Relaxed structures: I-42m Cu2ZnGeSe4(001) on Cmcm BaZnOS(010)

3 cells of Cu2ZnGeSe4(001) on 4 of BaZnOS(010), with [1-10] along [100]; the film is strained by +3.3% and +0.0% in the plane and −2.1% along its normal. The learned potential PET-MAD placed the film on the substrate, for up to three pairs of terminations. DFT then relaxed up to 6 Å on each side of the interface, with the rest of the substrate held and the rest of the film rigid, and the same atoms of each slab alone.

The interface (24 Ba, 24 Cu, 12 Ge, 24 O, 24 S, 48 Se and 36 Zn atoms), relaxed in r2SCAN+rVV10:
192
Lattice="-7.8639 0 0 -3.932 -12.1887 0 0 0 53.76" pbc="T T F"
S -9.831 -10.664 7.146
S -5.899 -10.664 7.146
S -5.899 -4.57 7.146
S -1.967 -4.57 7.146
Zn -7.866 -10.667 8.314
Zn -3.934 -10.667 8.314
Ba -9.828 -7.621 8.314
Ba -5.896 -7.621 8.314
Zn -7.866 -4.573 8.314
Zn -3.934 -4.573 8.314
Ba -5.896 -1.527 8.314
Ba -1.965 -1.527 8.314
O -7.868 -9.116 9.608
O -3.936 -9.116 9.608
O -7.867 -6.131 9.598
O -3.935 -6.131 9.598
O -7.868 -3.021 9.608
O -3.936 -3.021 9.608
O -7.867 -0.036 9.598
O -3.935 -0.036 9.598
Zn -7.864 -7.619 10.896
Zn -3.932 -7.619 10.896
Zn -7.864 -1.524 10.896
Zn -3.932 -1.524 10.896
Ba -9.826 -10.663 10.952
Ba -5.894 -10.663 10.952
Ba -5.894 -4.569 10.952
Ba -1.962 -4.569 10.952
S -9.83 -7.618 12.092
S -5.898 -7.618 12.092
S -5.898 -1.524 12.092
S -1.966 -1.524 12.092
S -7.864 -10.665 13.544
S -3.932 -10.665 13.544
S -7.864 -4.571 13.544
S -3.932 -4.571 13.544
Ba -7.864 -7.618 14.656
Ba -3.932 -7.618 14.656
Ba -7.864 -1.524 14.656
Ba -3.932 -1.524 14.656
Zn -9.83 -10.665 14.764
Zn -5.898 -10.665 14.764
Zn -5.898 -4.571 14.764
Zn -1.966 -4.571 14.764
O -9.83 -9.142 16.027
O -5.898 -9.142 16.027
O -5.898 -6.094 16.027
O -1.966 -6.094 16.027
O -5.898 -3.047 16.027
O -1.966 -3.047 16.027
O -5.898 0 16.027
O -1.966 0 16.027
Zn -9.83 -7.618 17.291
Zn -5.898 -7.618 17.291
Zn -5.898 -1.524 17.291
Zn -1.966 -1.524 17.291
Ba -7.864 -10.665 17.399
Ba -3.932 -10.665 17.399
Ba -7.864 -4.571 17.399
Ba -3.932 -4.571 17.399
S -7.864 -7.618 18.511
S -3.932 -7.618 18.511
S -7.864 -1.524 18.511
S -3.932 -1.524 18.511
S -1.969 -4.565 19.872
S -9.811 -10.665 19.982
S -5.91 -10.659 19.977
S -5.898 -4.567 19.951
Ba -9.818 -7.606 21.055
Ba -5.891 -7.615 21.092
Zn -7.902 -4.57 21.108
Zn -3.897 -4.56 21.114
Ba -5.902 -1.516 21.083
Ba -1.98 -1.524 21.058
Zn -7.859 -10.66 21.23
Zn -3.93 -10.656 21.176
O -7.902 -6.062 22.395
O -3.869 -6.066 22.366
O -7.925 -3.057 22.353
O -3.902 -3.064 22.399
O -7.881 -12.138 22.545
O -3.941 -12.127 22.475
O -7.822 -9.178 22.535
O -3.922 -9.183 22.474
Zn -3.865 -7.587 23.639
Zn -7.913 -1.539 23.622
Zn -7.907 -7.562 23.699
Ba -5.906 -4.557 23.688
Zn -3.908 -1.569 23.708
Ba -1.97 -4.569 23.839
Ba -9.835 -10.684 23.875
Ba -5.884 -10.639 23.872
S -5.851 -7.49 24.758
S -5.953 -1.639 24.781
S -9.837 -7.594 24.89
S -1.946 -1.544 24.888
Cu -7.723 -2.338 26.244
Cu -4.4 -6.621 26.325
Se -7.928 -4.539 26.993
Se -3.943 -4.45 26.978
Cu -7.873 -10.583 27.154
Se -3.998 -8.728 27.35
Se -7.822 -8.364 27.328
Se -4.002 -0.614 27.295
Se -7.833 -0.228 27.324
Zn -5.935 -4.494 28.497
Ge -2 -4.502 28.496
Zn -9.86 -8.569 28.733
Ge -5.938 -0.423 28.728
Zn -1.968 -0.405 28.717
Ge -5.892 -8.562 28.757
Se -5.903 -6.507 30.036
Se -9.855 -6.425 30.015
Se -1.99 -2.558 29.997
Se -5.941 -2.472 30.019
Se -9.831 -10.653 30.146
Se -5.933 -10.529 30.157
Cu -3.946 -10.587 31.438
Cu -7.884 -6.521 31.38
Cu -3.942 -6.519 31.399
Cu -7.903 -2.462 31.39
Cu -3.957 -2.464 31.37
Cu -7.886 -10.585 31.472
Se -7.923 -8.552 32.675
Se -3.918 -8.556 32.672
Se -7.85 -4.494 32.672
Se -3.991 -4.489 32.675
Se -7.923 -0.427 32.675
Se -3.918 -0.431 32.672
Ge -9.853 -8.557 34.114
Zn -5.919 -8.559 34.117
Ge -5.921 -4.494 34.114
Zn -1.987 -4.496 34.117
Zn -5.919 -0.433 34.117
Ge -1.989 -0.431 34.114
Se -5.918 -10.635 35.508
Se -9.854 -10.542 35.507
Se -9.85 -6.572 35.508
Se -5.922 -6.479 35.507
Se -5.918 -2.51 35.508
Se -1.991 -2.416 35.507
Cu -7.887 -10.586 36.856
Cu -3.956 -10.586 36.862
Cu -7.888 -6.523 36.862
Cu -3.955 -6.523 36.856
Cu -7.887 -2.461 36.856
Cu -3.956 -2.46 36.862
Se -7.85 -8.556 38.125
Se -3.991 -8.552 38.128
Se -7.923 -4.489 38.128
Se -3.918 -4.494 38.125
Se -7.85 -0.431 38.125
Se -3.991 -0.427 38.128
Zn -9.851 -8.559 39.57
Ge -5.921 -8.557 39.568
Zn -5.919 -4.496 39.57
Ge -1.989 -4.494 39.568
Ge -5.921 -0.431 39.568
Zn -1.987 -0.433 39.57
Se -9.85 -10.635 40.961
Se -5.923 -10.542 40.961
Se -5.918 -6.572 40.961
Se -9.854 -6.479 40.961
Se -1.986 -2.51 40.961
Se -5.922 -2.416 40.961
Cu -7.888 -10.586 42.315
Cu -3.955 -10.586 42.309
Cu -7.887 -6.523 42.309
Cu -3.956 -6.523 42.315
Cu -7.888 -2.46 42.315
Cu -3.955 -2.461 42.309
Se -3.924 -8.566 43.574
Se -7.918 -8.541 43.578
Se -7.856 -4.503 43.574
Se -3.986 -4.478 43.578
Se -7.918 -0.415 43.578
Se -3.924 -0.44 43.574
Ge -9.854 -8.553 45.016
Ge -5.922 -4.49 45.016
Ge -1.99 -0.427 45.016
Zn -5.919 -8.553 45.08
Zn -1.987 -4.49 45.08
Zn -5.919 -0.427 45.08
Se -6.16 -10.679 46.444
Se -9.616 -10.49 46.447
Se -2.228 -6.616 46.444
Se -5.684 -6.427 46.447
Se -6.16 -2.553 46.444
Se -1.752 -2.365 46.447
Cu -3.957 -10.577 46.632
Cu -7.889 -6.514 46.632
Cu -3.957 -2.451 46.632

The strained slab of I-42m Cu2ZnGeSe4(001) alone (24 Cu, 12 Ge, 48 Se and 12 Zn atoms), relaxed in r2SCAN+rVV10:
96
Lattice="-7.8639 0 0 -3.932 -12.1887 0 0 0 33.6" pbc="T T F"
Cu -7.89 -10.583 6.986
Cu -3.958 -6.52 6.986
Cu -7.89 -2.457 6.988
Se -4.025 -8.747 7.14
Se -7.816 -8.357 7.142
Se -7.957 -4.684 7.142
Se -3.884 -4.294 7.141
Se -4.024 -0.621 7.141
Se -7.816 -0.231 7.143
Zn -9.853 -8.554 8.575
Ge -5.92 -8.554 8.624
Zn -5.92 -4.491 8.575
Ge -1.989 -4.492 8.625
Ge -5.92 -0.428 8.625
Zn -1.988 -0.428 8.576
Se -9.84 -10.631 10.027
Se -5.931 -10.541 10.027
Se -5.908 -6.568 10.026
Se -9.862 -6.478 10.027
Se -1.976 -2.505 10.027
Se -5.93 -2.415 10.027
Cu -7.885 -10.588 11.386
Cu -3.953 -10.589 11.363
Cu -7.885 -6.527 11.363
Cu -3.954 -6.525 11.386
Cu -7.885 -2.462 11.386
Cu -3.953 -2.464 11.363
Se -7.922 -8.555 12.641
Se -3.918 -8.559 12.638
Se -7.849 -4.497 12.638
Se -3.99 -4.492 12.641
Se -7.922 -0.429 12.641
Se -3.918 -0.434 12.638
Ge -9.852 -8.56 14.081
Zn -5.919 -8.562 14.083
Ge -5.92 -4.497 14.081
Zn -1.987 -4.499 14.083
Zn -5.919 -0.436 14.083
Ge -1.988 -0.434 14.081
Se -5.918 -10.638 15.474
Se -9.854 -10.545 15.473
Se -9.85 -6.575 15.474
Se -5.922 -6.482 15.473
Se -5.918 -2.512 15.474
Se -1.99 -2.419 15.473
Cu -7.887 -10.589 16.822
Cu -3.956 -10.589 16.828
Cu -7.888 -6.526 16.828
Cu -3.955 -6.526 16.822
Cu -7.887 -2.463 16.822
Cu -3.956 -2.463 16.828
Se -7.849 -8.559 18.092
Se -3.99 -8.555 18.095
Se -7.922 -4.492 18.095
Se -3.918 -4.497 18.092
Se -7.849 -0.434 18.092
Se -3.99 -0.429 18.095
Zn -9.851 -8.562 19.536
Ge -5.92 -8.56 19.534
Zn -5.919 -4.499 19.536
Ge -1.989 -4.497 19.534
Ge -5.92 -0.434 19.534
Zn -1.987 -0.436 19.536
Se -9.85 -10.638 20.927
Se -5.922 -10.545 20.927
Se -5.918 -6.575 20.927
Se -9.854 -6.482 20.927
Se -1.986 -2.512 20.927
Se -5.922 -2.419 20.927
Cu -7.888 -10.589 22.281
Cu -3.955 -10.589 22.275
Cu -7.887 -6.526 22.275
Cu -3.956 -6.526 22.281
Cu -7.888 -2.463 22.281
Cu -3.955 -2.463 22.275
Se -3.924 -8.569 23.54
Se -7.918 -8.544 23.545
Se -7.855 -4.506 23.54
Se -3.986 -4.481 23.545
Se -7.918 -0.418 23.545
Se -3.923 -0.443 23.54
Ge -9.854 -8.556 24.983
Zn -5.919 -8.556 25.046
Ge -5.922 -4.493 24.983
Zn -1.987 -4.493 25.046
Zn -5.919 -0.43 25.046
Ge -1.99 -0.43 24.983
Se -6.16 -10.682 26.41
Se -9.616 -10.493 26.413
Se -2.228 -6.619 26.41
Se -5.684 -6.43 26.413
Se -6.16 -2.556 26.41
Se -1.752 -2.367 26.413
Cu -3.957 -10.58 26.598
Cu -7.889 -6.517 26.598
Cu -3.957 -2.454 26.598
